Relaxed structures: F-43m AlAs(110) on Fm-3m Cs2PtCl6(110)

3 cells of AlAs(110) on 1 of Cs2PtCl6(110), with [1-1-2] along [1-10]; the film is strained by +3.4% and +3.4% in the plane and −1.7% along its normal. The learned potential PET-MAD placed the film on the substrate, for up to three pairs of terminations. DFT then relaxed up to 6 Å on each side of the interface, with the rest of the substrate held and the rest of the film rigid, and the same atoms of each slab alone.

The interface (27 Al, 27 As, 36 Cl, 12 Cs and 6 Pt atoms), relaxed in r2SCAN+rVV10:
108
Lattice="7.1792 0 0 0 10.153 0 0 0 53.76" pbc="T T F"
Cl 1.934 5.071 7.283
Cl 5.24 5.074 7.278
Cs 0.004 2.634 8.941
Cl 3.589 2.735 8.922
Pt 3.588 5.075 8.922
Cl 3.586 7.416 8.918
Cs 0 7.516 8.946
Cl 1.934 5.073 10.593
Cl 5.246 5.074 10.589
Cl 1.645 -0.001 10.838
Cl 5.535 10.151 10.838
Pt 0.001 0.001 12.506
Cl 0 2.339 12.505
Cs 3.59 2.548 12.518
Cs 3.593 7.604 12.515
Cl 0 7.816 12.508
Cl 1.654 0 14.163
Cl 5.526 0 14.163
Cl 1.936 5.077 14.445
Cl 5.243 5.077 14.445
Cs 0 2.538 16.098
Cl 3.59 2.738 16.098
Pt 3.59 5.077 16.098
Cl 3.59 7.415 16.098
Cs 0 7.615 16.098
Cl 1.936 5.077 17.752
Cl 5.243 5.077 17.752
Cl 1.654 0 18.034
Cl 5.526 0 18.034
Pt 0 0 19.688
Cl 0 2.339 19.688
Cs 3.59 2.538 19.688
Cs 3.59 7.615 19.688
Cl 0 7.814 19.688
Cl 1.654 0 21.342
Cl 5.526 0 21.342
Cl 1.936 5.077 21.624
Cl 5.243 5.077 21.624
Cl 3.579 7.416 23.249
Cs 7.146 2.502 23.318
Cl 3.583 2.74 23.278
Pt 3.584 5.076 23.271
Cs 7.149 7.676 23.277
Cl 1.933 5.071 24.935
Cl 5.239 5.079 24.937
Cl 5.346 0.038 25.101
Cl 1.662 0.077 25.256
Cs 3.587 7.694 26.656
Cs 3.644 2.46 26.788
Cl 0.055 7.808 26.773
Pt 0.047 10.143 26.892
Cl 0.044 2.325 27.048
Cl 5.544 9.905 28.586
Cl 1.687 10.033 28.697
As 5.323 3.011 30.418
As 0.541 6.345 30.384
Al 5.362 0.568 30.701
As 3.108 9.622 30.795
Al 0.281 3.989 31.021
Al 2.66 7.253 31.147
As 1.853 2.889 32.543
Al 4.243 3.703 32.501
Al 6.639 7.144 32.465
As 6.639 9.662 32.532
Al 1.78 0.387 32.611
As 4.289 6.215 32.595
Al 5.412 0.366 34.52
As 5.424 2.882 34.529
Al 0.616 3.761 34.536
As 0.629 6.29 34.508
Al 3.01 7.137 34.549
As 3.041 9.659 34.553
Al 1.816 0.368 36.501
As 1.845 2.887 36.501
Al 4.209 3.752 36.501
As 4.238 6.271 36.501
Al 6.602 7.137 36.501
As 6.631 9.655 36.501
Al 5.405 0.368 38.47
As 5.435 2.887 38.47
Al 0.619 3.752 38.47
As 0.649 6.271 38.47
Al 3.012 7.137 38.47
As 3.042 9.655 38.47
Al 1.816 0.368 40.439
As 1.845 2.887 40.439
Al 4.209 3.752 40.439
As 4.238 6.271 40.439
Al 6.602 7.137 40.439
As 6.631 9.655 40.439
Al 5.397 0.376 42.393
As 5.416 2.901 42.417
Al 0.611 3.76 42.393
As 0.63 6.286 42.417
Al 3.004 7.144 42.393
As 3.023 9.67 42.417
Al 1.823 0.363 44.45
As 1.857 2.877 44.371
Al 4.216 3.747 44.45
As 4.25 6.262 44.371
Al 6.609 7.131 44.45
As 6.643 9.646 44.371
Al 5.058 0.612 45.845
Al 0.272 3.996 45.845
Al 2.665 7.38 45.845
As 5.325 2.961 46.498
As 0.538 6.346 46.498
As 2.932 9.73 46.498

The strained slab of F-43m AlAs(110) alone (27 Al and 27 As atoms), relaxed in r2SCAN+rVV10:
54
Lattice="7.1792 0 0 0 10.153 0 0 0 30.24" pbc="T T F"
As 5.279 2.964 7.093
As 0.492 6.348 7.092
As 2.885 9.732 7.092
Al 5.011 0.614 7.746
Al 0.225 3.999 7.746
Al 2.618 7.383 7.746
Al 1.774 0.367 9.139
Al 4.167 3.751 9.139
Al 6.56 7.136 9.139
As 1.811 2.879 9.219
As 4.204 6.264 9.219
As 6.597 9.648 9.219
Al 5.35 0.378 11.196
As 5.368 2.905 11.17
Al 0.564 3.763 11.196
As 0.581 6.289 11.17
Al 2.957 7.147 11.196
As 2.974 9.674 11.17
Al 1.767 0.373 13.15
As 1.796 2.891 13.15
Al 4.16 3.757 13.15
As 4.189 6.276 13.15
Al 6.553 7.141 13.15
As 6.582 9.66 13.15
Al 5.356 0.373 15.119
As 5.386 2.891 15.119
Al 0.57 3.757 15.119
As 0.599 6.276 15.119
Al 2.963 7.141 15.119
As 2.993 9.66 15.119
Al 1.767 0.373 17.088
As 1.796 2.891 17.088
Al 4.16 3.757 17.088
As 4.189 6.276 17.088
Al 6.553 7.141 17.088
As 6.582 9.66 17.088
Al 5.348 0.38 19.042
Al 0.562 3.764 19.042
Al 2.955 7.149 19.042
As 5.367 2.906 19.067
As 0.581 6.29 19.067
As 2.974 9.675 19.067
As 1.807 2.882 21.021
As 4.2 6.266 21.021
As 6.593 9.65 21.021
Al 1.773 0.367 21.099
Al 4.167 3.752 21.099
Al 6.56 7.136 21.099
Al 5.009 0.616 22.494
Al 0.223 4 22.494
Al 2.616 7.385 22.494
As 5.275 2.966 23.148
As 0.489 6.35 23.148
As 2.882 9.734 23.148
